Relaxed surfaces of AgGaO2 (Pna21)

Miller indices refer to the conventional cell with roughly a = 5.6 Å, b = 7.1 Å, c = 5.5 Å. A slab's termination, or an adsorbate's site, needn't be the most stable one. Unless it was free, the lattice is the bulk crystal's, which may come from another functional.

A (110) slab (24 Ag, 24 Ga and 48 O atoms), relaxed in r2SCAN with the first 34 atoms held:
96
Lattice="9.0606 0 0 0 10.9718 0 0 0 27.5593" pbc="T T F"
Ag 1.687 2.744 11.586
Ag 1.687 8.229 11.586
Ag 6.531 0.001 11.991
Ag 6.531 5.486 11.991
O 7.029 3.143 12.13
O 7.029 8.629 12.13
O 4.296 0.4 12.55
O 4.296 5.886 12.55
Ag 4.794 2.744 12.689
Ag 4.794 8.229 12.689
Ag 0.577 0.001 13.093
Ag 0.577 5.486 13.093
O 0.587 3.143 13.61
O 0.587 8.629 13.61
Ga 7.859 2.711 13.722
Ga 7.859 8.197 13.722
O 7.697 0.896 13.996
O 7.697 6.381 13.996
O 3.435 3.639 14.343
Ga 3.74 5.454 14.254
O 3.435 9.124 14.343
Ga 3.74 10.939 14.254
O 2.227 0.896 14.723
O 2.227 6.381 14.723
Ga 1.922 2.711 14.812
Ga 1.922 8.197 14.812
O 7.026 3.639 15.07
O 7.026 9.124 15.07
Ga 6.864 5.454 15.344
Ga 6.864 10.939 15.344
O 5.075 0.4 15.456
O 5.075 5.886 15.456
Ag 5.085 2.744 15.973
Ag 5.085 8.229 15.973
O 3.744 8.518 7.647
O 3.658 3.123 7.704
Ag 2.104 1.759 7.841
Ag 2.146 4.512 7.76
Ag 2.099 7.252 7.844
Ag 7.926 7.313 7.821
Ag 2.288 9.969 7.772
O 0.699 0.283 8.082
O 0.539 5.878 8.107
Ag 6.201 5.301 9.042
O 6.408 8.504 9.08
Ag 6.2 10.799 9.088
O 6.296 3.105 9.199
Ga 4.497 2.737 9.295
Ga 4.55 8.206 9.262
O 4.341 0.926 9.625
O 4.37 6.415 9.642
Ga 0.356 10.918 9.849
Ga 0.334 5.405 9.914
O 0.106 9.106 10.048
O 0.093 3.616 10.081
O 7.922 0.88 10.397
Ga 7.614 2.701 10.395
O 7.934 6.388 10.46
Ga 7.652 8.215 10.46
O 3.69 3.641 10.714
O 3.781 9.129 10.679
Ga 3.49 5.455 10.924
Ga 3.486 10.938 10.92
O 1.695 0.37 11.086
O 1.706 5.906 11.058
Ag 0.804 5.49 16.267
Ag 0.822 10.956 16.282
O 1.35 3.144 16.547
O 1.388 8.652 16.538
O 7.681 0.388 16.973
Ag 8.12 2.722 16.976
O 7.664 5.79 16.995
Ag 8.207 8.15 17.006
Ag 3.877 0.113 17.382
Ag 3.974 5.554 17.392
O 3.945 3.258 18.012
O 3.985 8.795 18.019
Ga 2.215 8.262 18.146
Ga 2.173 2.766 18.151
O 2.195 6.455 18.452
O 2.117 0.978 18.566
Ga 5.428 2.564 18.721
Ga 5.472 8.093 18.728
Ga 7.08 10.909 18.689
Ga 7.079 5.494 18.755
O 6.924 9.098 18.762
O 6.793 3.673 18.969
O 5.55 0.843 19.101
O 5.522 6.37 19.108
Ga 0.987 5.484 19.311
Ga 0.973 10.797 19.329
O 1.472 3.771 19.517
O 1.416 9.121 19.513
O 8.438 0.438 19.837
Ag 8.634 2.647 19.911
O 8.449 5.934 19.853

A (100) slab (8 Ag, 8 Ga and 16 O atoms), relaxed in r2SCAN:
32
Lattice="5.4859 0 0 0 7.1631 0 0 0 24.0643" pbc="T T F"
O 5.082 1.179 7.138
Ag 2.915 0.772 7.616
O 4.666 4.199 7.711
Ag 5.354 6.333 7.744
O 1.895 2.863 7.973
Ga 0.06 2.599 8.108
Ga 2.927 4.301 8.098
O 2.245 5.878 8.618
O 5.089 2.431 9.931
Ga 2.73 6.354 10.364
Ag 2.77 2.756 10.508
O 4.545 6.607 10.46
Ag 5.418 4.53 10.791
O 1.82 0.693 10.861
Ga 5.478 0.943 10.938
O 2.283 4.855 11.354
O 5.026 1.273 12.71
Ga 2.735 4.524 13.126
O 4.563 4.275 13.203
Ag 2.675 0.948 13.273
O 1.802 3.026 13.604
Ag 0.027 6.338 13.556
Ga 5.473 2.773 13.7
O 2.346 6.013 14.133
O 4.988 2.296 15.446
Ga 0.184 0.72 15.966
Ga 2.803 6.181 15.956
O 4.638 6.444 16.091
Ag 2.611 2.751 16.321
O 1.923 0.618 16.353
Ag 0.172 4.354 16.448
O 2.339 4.76 16.927

A (210) slab (16 Ag, 16 Ga and 32 O atoms), relaxed in r2SCAN with the first 26 atoms held:
64
Lattice="5.4859 0 0 0 15.3632 0 0 0 24.1943" pbc="T T F"
O 4.59 5.818 10.098
O 2.343 7.799 10.286
O 5.086 11.656 10.328
Ag 5.485 13.957 10.43
Ag 2.742 12.093 10.604
O 5.086 2.889 10.748
O 2.343 14.395 10.706
O 1.847 4.869 10.936
Ag 2.742 2.751 11.247
Ga 0.032 4.635 11.152
Ga 2.775 8.734 11.818
O 4.59 9.052 11.82
O 1.847 10.318 11.8
Ga 0.032 10.637 11.803
Ag 5.485 1.257 12.374
Ga 2.775 14.735 12.469
O 4.59 14.502 12.685
O 2.343 1.119 12.872
O 5.086 4.976 12.915
Ag 5.485 7.277 13.017
Ag 2.742 5.414 13.191
O 2.343 7.715 13.293
O 5.086 11.572 13.335
O 1.847 13.553 13.523
Ga 0.032 13.319 13.739
Ag 2.742 11.434 13.834
O 4.639 12.396 7.527
O 5.188 2.826 7.597
Ag 0.142 14.456 7.604
Ag 3.752 4.284 7.732
Ag 1.017 4.41 7.744
O 2.404 14.415 7.748
Ga 2.92 12.708 7.843
O 2.434 5.858 8.056
O 5.108 9.441 8.121
O 1.866 11.365 8.33
Ag 2.903 9.187 8.529
Ga 0.033 11.113 8.553
Ga 2.767 0.123 9.232
Ga 0.047 1.974 9.181
O 4.587 0.383 9.266
O 1.84 1.652 9.32
Ag 5.377 7.704 9.288
Ga 2.765 6.069 9.854
O 1.775 3.585 14.42
Ga 5.454 3.888 14.371
Ga 2.683 1.968 14.473
O 4.486 2.361 14.462
Ag 0.025 9.964 14.83
Ga 2.757 8.093 15.059
Ag 0.111 0.706 15.539
O 4.543 8.021 15.495
O 2.29 9.823 15.581
O 5.039 13.367 15.555
Ga 0.125 6.617 15.773
O 2.209 0.999 15.943
O 5.074 4.931 15.884
Ag 3.289 14.608 15.868
Ag 2.818 4.85 16.007
O 1.83 6.954 16.157
Ga 3.109 11.016 16.646
Ga 0.354 12.233 16.682
O 2.055 12.374 17.142
O 4.757 10.956 17.305

A (320) slab (28 Ag, 28 Ga and 56 O atoms), relaxed in r2SCAN with the first 48 atoms held:
112
Lattice="5.4859 0 0 0 24.1854 0 0 0 26.2704" pbc="T T F"
O 2.343 23.658 10.714
Ga 2.775 9.238 10.782
O 4.59 9.555 10.75
Ga 2.775 15.275 10.787
Ag 2.742 3.228 10.854
Ag 2.742 21.359 10.858
O 4.59 15.065 11.027
O 2.343 17.055 11.001
O 5.086 12.222 11.987
O 1.847 14.211 11.961
Ag 5.485 1.863 12.134
Ag 5.485 7.918 12.13
Ga 0.032 14.002 12.201
O 1.847 19.722 12.238
Ga 0.032 20.039 12.206
O 5.086 5.619 12.274
Ga 2.775 0 12.43
O 2.343 8.383 12.357
Ga 2.775 18.149 12.425
O 4.59 18.465 12.393
Ag 2.742 6.084 12.502
Ag 2.742 12.139 12.497
O 2.343 1.78 12.645
O 4.59 23.976 12.67
O 5.086 21.133 13.63
O 1.847 23.122 13.605
Ga 0.032 4.764 13.85
Ag 5.485 10.774 13.778
Ag 5.485 16.828 13.773
Ga 0.032 22.912 13.845
O 1.847 4.447 13.881
O 5.086 14.53 13.918
O 4.59 3.19 14.037
O 2.343 17.293 14.001
Ga 2.775 2.874 14.069
Ga 2.775 8.91 14.074
Ag 2.742 14.994 14.145
Ag 2.742 21.049 14.14
O 4.59 8.701 14.313
O 2.343 10.69 14.288
O 1.847 7.847 15.248
O 5.086 5.858 15.273
Ag 5.485 1.553 15.416
Ag 5.485 19.684 15.421
Ga 0.032 7.637 15.488
O 1.847 13.357 15.525
Ga 0.032 13.674 15.493
O 5.086 23.44 15.561
O 5.173 2.841 7.248
Ag 1.009 4.421 7.226
Ag 3.743 4.308 7.27
O 2.415 5.879 7.389
Ag 0.18 23.365 7.648
O 4.688 21.294 7.747
O 2.445 23.33 7.778
Ga 2.972 21.643 8.04
O 5.169 18.415 8.642
O 1.921 20.36 8.677
Ga 0.063 2.191 8.919
O 5.231 11.829 8.887
Ag 3.791 13.28 8.866
Ag 1.058 13.401 8.862
Ga 0.085 20.125 8.899
O 2.466 14.877 9.013
Ga 2.797 0.38 9.131
O 1.867 1.908 9.058
Ga 2.741 6.394 9.132
Ag 2.977 18.208 9.112
O 4.62 0.609 9.18
Ag 0.135 8.077 9.199
O 4.546 6.103 9.388
O 2.359 8.157 9.373
Ag 5.402 16.833 10.018
O 5.091 3.276 10.369
O 1.839 5.317 10.367
Ga 0.023 5.073 10.535
Ga 0.075 11.105 10.547
Ag 0.003 23.105 10.519
O 5.114 20.845 10.6
O 1.86 10.81 10.77
Ag 2.767 5.83 15.561
Ag 2.757 24.058 15.619
Ga 2.752 11.742 15.745
O 4.552 12.146 15.71
Ga 2.755 17.823 15.716
O 2.352 2.198 15.776
O 2.249 19.582 15.977
O 4.52 17.788 16.205
Ga 0.133 16.473 16.653
O 5.121 14.795 16.93
Ga 2.97 20.955 16.86
Ag 0.31 4.581 16.979
Ag 0.208 10.641 16.952
Ag 2.861 14.738 17.043
O 1.842 16.832 16.961
Ga 0.077 22.608 17.163
O 5.046 7.837 17.301
O 2.298 10.977 17.343
O 1.887 22.304 17.315
Ga 2.923 2.778 17.44
O 4.657 21.044 17.381
Ag 3.401 9.246 17.485
O 4.736 2.678 17.728
O 2.538 4.569 17.728
Ga 0.32 1.336 18.232
Ga 0.568 6.995 18.528
O 5.244 23.848 18.51
Ag 2.986 23.912 18.521
Ga 3.367 5.893 18.609
O 1.989 1.78 18.678
O 2.267 7.276 18.913
O 4.979 5.825 19.358

A (210) slab (32 Ag, 32 Ga and 64 O atoms), relaxed in r2SCAN with the first 52 atoms held:
128
Lattice="5.4859 0 0 0 30.7263 0 0 0 24.7679" pbc="T T F"
Ga 2.775 8.056 10.456
Ga 2.775 23.419 10.456
O 4.59 7.822 10.672
O 4.59 23.185 10.672
O 2.343 9.802 10.859
O 5.086 13.66 10.901
O 2.343 25.166 10.859
O 5.086 29.023 10.901
Ag 5.485 0.598 11.004
Ag 5.485 15.961 11.004
Ag 2.742 14.097 11.177
Ag 2.742 29.46 11.177
O 2.343 1.035 11.28
O 5.086 4.892 11.322
O 2.343 16.398 11.28
O 5.086 20.256 11.322
O 1.847 6.873 11.509
O 1.847 22.236 11.509
Ga 0.032 6.639 11.725
Ga 0.032 22.002 11.725
Ag 2.742 4.755 11.82
Ag 2.742 20.118 11.82
Ga 2.775 10.738 12.392
O 4.59 11.056 12.394
O 1.847 12.322 12.374
Ga 0.032 12.64 12.376
Ga 2.775 26.101 12.392
O 4.59 26.419 12.394
O 1.847 27.685 12.374
Ga 0.032 28.004 12.376
Ag 5.485 3.26 12.948
Ag 5.485 18.624 12.948
Ga 2.775 1.376 13.042
Ga 2.775 16.739 13.042
O 4.59 1.142 13.259
O 4.59 16.505 13.259
O 2.343 3.123 13.446
O 2.343 18.486 13.446
O 5.086 6.98 13.488
O 5.086 22.343 13.488
Ag 5.485 9.281 13.591
Ag 5.485 24.644 13.591
Ag 2.742 7.418 13.764
Ag 2.742 22.781 13.764
O 2.343 9.719 13.867
O 5.086 13.576 13.909
O 2.343 25.082 13.867
O 5.086 28.939 13.909
O 1.847 0.193 14.096
O 1.847 15.556 14.096
Ga 0.032 15.323 14.312
Ga 0.032 30.686 14.312
O 2.092 25.793 6.938
O 4.878 24.355 7.119
Ga 3.17 24.504 7.547
Ga 0.446 25.719 7.602
O 4.624 29.777 8.041
O 4.627 14.377 8.094
Ag 0.12 1.211 8.17
O 5.172 4.843 8.158
Ag 0.125 16.413 8.196
O 2.376 1.097 8.325
Ag 3.734 6.305 8.297
Ag 1 6.439 8.318
O 2.387 16.385 8.306
O 4.98 20.365 8.264
Ag 0.583 22.113 8.309
Ga 2.907 14.671 8.411
Ga 2.927 30.149 8.429
Ag 2.874 20.629 8.645
O 2.325 23.362 8.638
O 2.422 7.885 8.65
O 5.09 11.43 8.67
O 5.132 26.896 8.688
O 1.865 28.74 8.748
O 1.853 13.342 8.913
Ag 2.899 11.12 9.078
Ga 0.02 13.088 9.131
Ga 0.071 28.658 9.147
Ag 2.864 26.789 9.378
Ga 5.453 19.38 9.72
Ga 2.754 2.163 9.838
O 4.575 2.398 9.816
Ga 0.031 4.009 9.752
Ag 5.4 9.69 9.842
Ga 2.739 17.444 9.791
O 4.545 17.772 9.795
O 1.771 18.988 9.765
O 1.827 3.682 9.858
Ag 0.015 25.26 10.522
Ag 2.758 13.482 14.246
O 4.57 4.333 14.91
Ga 0.011 5.852 14.929
Ag 2.657 29.052 14.926
Ga 2.774 4.006 15.015
O 1.833 5.617 14.952
Ga 2.71 19.361 15.048
O 4.514 19.754 15.003
O 1.802 20.97 14.973
Ga 5.482 21.297 14.976
Ag 0.121 11.952 15.39
Ga 2.814 10.083 15.621
Ga 2.763 25.654 15.636
Ag 0.156 27.621 15.69
O 4.596 25.4 15.855
O 4.608 10.002 16.02
O 5.165 0.13 16.118
O 2.389 11.846 16.08
O 5.068 15.379 16.13
Ag 0.131 18.113 16.123
O 2.347 27.312 16.098
Ga 0.184 8.592 16.339
O 5.119 6.918 16.443
Ga 0.164 24.07 16.357
Ag 3.743 1.576 16.45
Ag 0.991 1.71 16.471
Ag 3.326 16.628 16.459
O 2.237 18.377 16.504
O 5.13 22.356 16.462
O 2.429 3.173 16.61
Ag 2.863 6.804 16.598
Ag 2.868 22.329 16.572
O 1.881 8.965 16.727
O 1.884 24.365 16.674
Ga 3.189 13.023 17.166
Ga 0.427 14.238 17.221
O 2.135 14.387 17.649
O 4.835 12.949 17.83
